Relaxed surfaces of CaSi2O5 (P-1)

Miller indices refer to the conventional cell with roughly a = 6.5 Å, b = 7.2 Å, c = 7.5 Å, alpha = 69.6°, beta = 81.4°, gamma = 84.8°. A slab's termination, or an adsorbate's site, needn't be the most stable one. Unless it was free, the lattice is the bulk crystal's, which may come from another functional.

A (211) slab (16 Ca, 80 O and 32 Si atoms), relaxed in r2SCAN+rVV10 with the first 54 atoms held:
128
Lattice="8.4179 0 0 -0.2343 12.911 0 0 0 26.6165" pbc="T T F"
O 7.147 11.575 11.239
O 2.172 8.478 11.272
O 7.302 5.183 11.375
Si 0.493 1.557 11.46
Si 3.153 3.155 11.595
Ca 6.2 9.337 11.569
O 1.123 0.012 11.696
O 1.086 6.435 11.745
Ca 3.422 6.414 11.734
Si 3.129 9.712 11.747
Si 0.578 4.778 11.808
Si 0.461 11.233 11.808
O 0.07 3.12 11.87
Ca 6.153 3.141 11.882
O 0.033 9.543 11.919
Si 6.211 12.754 11.869
Ca 3.375 0.218 12.046
Si 6.421 6.4 12.02
O 2.273 4.372 12.24
Si 0.663 7.998 12.155
O 7.402 1.077 12.344
O 2.194 10.891 12.376
O 4.097 2.436 12.671
O 7.454 7.493 12.651
O 4.118 9.056 12.882
O 5.199 12.258 13.022
O 5.417 5.7 13.105
O -0.024 11.505 13.512
O 0.194 4.947 13.595
O 1.275 8.149 13.735
O 1.531 1.858 13.946
O 6.357 9.712 13.966
O 3.199 6.314 14.24
O 6.643 3.216 14.273
O 3.12 12.832 14.376
Si 4.73 9.207 14.461
Ca 2.253 4.076 14.57
Si 7.39 10.805 14.596
O 5.557 1.174 14.746
Ca 7.892 1.153 14.735
Si 7.6 4.451 14.748
O 5.359 7.662 14.697
Si 4.932 5.972 14.809
Si 4.815 12.427 14.809
O 4.504 4.282 14.92
Si 2.264 7.493 14.87
Ca 1.971 10.791 14.883
O 4.306 10.77 14.871
Si 2.474 1.139 15.021
Ca 7.611 7.868 15.047
Si 5.134 2.737 15.156
O 6.509 12.022 15.241
O 3.22 8.727 15.345
O 6.664 5.63 15.377
O 8.293 2.834 7.78
O 8.216 9.281 7.778
O 1.218 6.048 7.904
O 1.08 12.462 7.937
O 6.316 7.211 8.24
O 6.45 0.744 8.3
O 3.022 3.935 8.36
O 2.878 10.369 8.434
Ca 1.881 1.794 8.468
Ca 7.485 11.512 8.543
O 5.216 5.157 8.593
Ca 7.632 5.157 8.648
O 5.041 11.613 8.561
O 4.284 1.906 8.681
Ca 1.688 8.266 8.735
O 4.151 8.347 8.722
Si 7.327 2.05 8.758
Si 7.255 8.473 8.753
Si 2.121 5.21 8.905
Si 4.607 3.588 9.007
Si 4.876 6.798 9.045
Si 4.471 10.037 8.996
Si 1.998 11.665 8.969
Si 4.952 0.32 9.084
O 6.154 9.624 9.267
O 6.283 3.151 9.413
O 3.248 6.297 9.504
O 3.085 12.764 9.555
O 8.305 1.393 9.912
O 8.093 7.851 9.977
O 1.088 4.627 10.051
O 0.997 11.023 10.109
O 4.221 3.886 10.611
O 5.452 0.457 10.704
O 4.184 10.231 10.656
O 5.436 7.005 10.789
O 2.153 2.062 10.929
O 3.474 2.232 15.688
O -0.043 10.2 15.828
O 0.175 3.837 15.913
O 1.406 0.408 16.005
O 1.209 6.974 15.961
O 4.395 6.182 16.507
O 5.718 9.354 16.639
O 4.304 12.578 16.566
O 5.741 2.901 16.705
O 2.307 4.441 17.061
O 2.145 10.908 17.112
O 7.762 1.143 17.203
O 7.657 7.581 17.349
Si 0.675 3.974 17.533
Si 1.021 0.706 17.61
Si 3.395 5.54 17.647
Si 0.922 7.168 17.621
Si 0.517 10.407 17.571
Si 3.272 11.995 17.711
Si 6.718 2.244 17.858
O 1.343 2.387 17.935
Si 6.556 8.732 17.863
O 1.241 8.858 17.895
Ca 3.705 8.939 17.881
O 0.177 12.048 18.024
Ca 6.179 12.048 17.968
Ca 3.746 2.5 18.148
O 0.352 5.592 18.056
Ca 6.325 5.693 18.073
O 2.515 6.836 18.183
O 2.605 0.359 18.257
O 7.595 3.55 18.317
O 7.494 9.994 18.376
O 4.313 4.743 18.68
O 4.174 11.157 18.713
O 5.752 1.46 18.836
O 5.595 7.924 18.839

A (011) slab (8 Ca, 40 O and 16 Si atoms), relaxed in r2SCAN+rVV10:
64
Lattice="6.4662 0 0 -0.3764 8.4095 0 0 0 26.7456" pbc="T T F"
O 1.462 2.952 7.905
O -0.134 5.755 7.956
O 4.309 7.466 8.118
Ca 5.978 1.791 8.237
O 3.532 1.277 8.323
O 4.938 3.448 8.776
Ca 1.724 5.068 8.792
Si 5.28 6.364 8.911
O 1.789 7.471 8.929
Si 2.361 2.234 8.982
Si 3.192 8.216 8.973
O 1.346 1.166 9.801
O 4.184 5.531 9.843
O 5.886 7.45 10.02
O 2.856 3.227 10.162
Si 4.663 3.835 10.319
Si 0.936 7.894 10.398
O 3.727 0.049 10.638
O -0.086 4.414 10.703
O 5.329 2.128 10.914
O 1.608 6.353 10.984
Si 4.401 1.121 11.727
Si 0.616 5.362 11.822
Ca 1.093 2.419 11.858
O 1.149 0.076 11.975
O 4.199 4.175 11.968
Ca 3.726 6.393 12.019
O 6.077 6.362 12.628
O 3.35 1.934 12.682
O 5.127 0.11 12.782
O 1.381 4.436 12.881
Si -0.186 7.989 13.283
Si 3.889 3.506 13.462
O 2.323 7.06 13.865
O 5.419 2.975 13.963
O 0.73 1.152 14.063
O 4.092 5.133 14.118
Ca -0.023 5.102 14.726
O 2.931 3.01 14.771
O 5.971 7.321 14.777
Ca 2.987 0.667 14.887
Si 3.087 6.133 14.924
Si 6.144 1.965 15.018
O 5.217 0.958 15.831
O 2.095 5.142 15.762
O 3.789 7.081 16.043
O 0.353 3.037 16.108
Si 2.767 3.601 16.348
Si 5.507 7.661 16.426
O 0.847 8.269 16.583
O 4.284 4.045 16.726
O 2.733 1.919 16.945
O 5.986 5.965 16.903
Si 1.718 0.852 17.764
Si 0.511 3.28 17.772
O 1.914 4.024 17.817
Si 4.89 5.131 17.834
Ca 1.98 6.427 17.954
O 5.232 8.048 17.97
O 0.548 1.808 18.423
Ca 4.568 1.294 18.508
O 5.86 4.029 18.628
O 2.618 0.134 18.84
O 3.837 5.741 18.789

A (-112) slab (16 Ca, 80 O and 32 Si atoms), relaxed in r2SCAN+rVV10:
128
Lattice="10.1333 0 0 1.512 10.7357 0 0 0 28.3503" pbc="T T F"
O 7.568 5.512 7.39
Ca 5.56 4.759 7.474
O 7.657 10.202 7.718
O 2.128 9.948 8.372
O 6.141 3.016 8.501
Si 8.11 5.87 8.809
O 9.826 5.931 8.877
O 4.608 6.233 9.046
Ca 3.172 8.151 8.957
Si 8.36 10.551 9.033
O 3.89 3.691 9.237
O 7.507 7.358 9.32
O 9.941 10.153 9.288
O 5.172 9.266 9.374
O 4.01 1.153 9.503
Si 5.098 2.397 9.578
O 2.233 5.789 9.824
Si 1.515 10.43 9.775
O 6.565 1.186 9.899
Ca 8.15 2.712 9.88
Si 3.799 5.142 9.914
Si 6.526 8.506 9.945
O 7.741 4.9 10.037
Si 10.792 5.413 10.076
Si 4.751 10.691 10.228
O 7.647 9.609 10.32
O 1.671 0.156 10.384
O 0.62 3.837 10.546
Ca 9.518 8.341 10.627
O 1.57 8.941 10.69
O 9.503 0.874 10.876
O 5.272 2.735 11.201
O 10.302 6.313 11.328
O 6.029 7.951 11.382
O 4.287 5.078 11.505
Ca 6.621 5.847 11.772
O 5.328 10.402 11.776
O 2.83 2.995 12.013
Si 1.294 3.471 12.033
Ca 6.091 0.573 12.068
O 3.71 8.411 12.072
Si 2.182 8.965 12.219
O 8.033 2.124 12.339
Si 4.498 3.479 12.509
O 9.342 9.75 12.537
Si 9.474 1.053 12.583
O 8.609 4.696 12.629
O 8.546 7.222 12.611
Si 5.322 8.825 12.75
O 0.486 2.28 12.763
O 1.995 10.461 12.832
Si 9.713 5.921 12.867
O 1.053 4.808 12.962
O 6.208 3.983 13.092
Si 7.737 3.461 13.247
Ca 3.065 6.358 13.169
O 1.415 7.927 13.167
Ca 2.497 0.959 13.399
Si 8.467 8.686 13.359
O 6.941 9.25 13.395
O 4.655 1.949 13.456
O 5.38 7.196 13.584
O 3.841 4.338 13.854
O 4.588 9.588 14.117
O 9.064 0.854 14.233
O 9.812 6.103 14.496
O 8.272 3.245 14.767
O 8.997 8.492 14.894
O 6.712 1.191 14.956
Si 5.186 1.755 14.991
Ca 11.156 9.483 14.951
Si 5.916 6.98 15.103
O 2.104 2.514 15.184
Ca 10.588 4.083 15.181
O 7.445 6.458 15.258
O 2.466 5.633 15.388
Si 3.939 4.521 15.483
O 3.036 10.716 15.518
Si 8.331 1.616 15.601
O 3.034 8.161 15.588
O 5.106 3.22 15.739
O 5.043 5.746 15.721
O 4.31 0.691 15.814
Si 9.154 6.962 15.841
Si 4.178 9.388 15.767
O 5.619 8.317 16.011
Si 1.337 1.476 16.131
O 9.943 2.03 16.279
Si 2.225 6.971 16.318
O 10.822 7.447 16.338
Ca 7.561 9.868 16.282
O 8.324 0.04 16.574
Ca 7.032 4.594 16.578
O 9.366 5.364 16.846
O 7.624 2.491 16.968
O 3.351 4.128 17.023
O 8.381 7.707 17.149
O 4.15 9.567 17.474
O 1.949 1.5 17.66
Ca 4.134 2.101 17.723
O 2.899 6.604 17.804
O 6.005 0.832 18.031
O 1.849 10.285 17.966
Si 10.414 10.486 18.123
Si 2.86 5.028 18.275
O 5.911 5.541 18.313
Si 7.127 1.936 18.405
Si 9.853 5.3 18.436
O 1.286 4.652 18.526
Ca 5.502 7.73 18.471
O 7.088 9.255 18.451
Si 2.005 0.012 18.576
Si 8.554 8.045 18.772
O 9.643 9.289 18.847
O 8.481 1.175 18.976
O 6.145 3.084 19.031
O 3.711 0.288 19.062
O 9.762 6.75 19.113
O 9.045 4.208 19.304
Si 6.804 10.626 19.317
Ca 0.347 2.29 19.393
O 3.827 4.51 19.474
Si 5.543 4.572 19.541
O 7.511 7.425 19.85
O 1.391 0.494 19.978
O 5.995 0.24 20.632
Ca 8.093 5.682 20.876
O 6.084 4.93 20.961
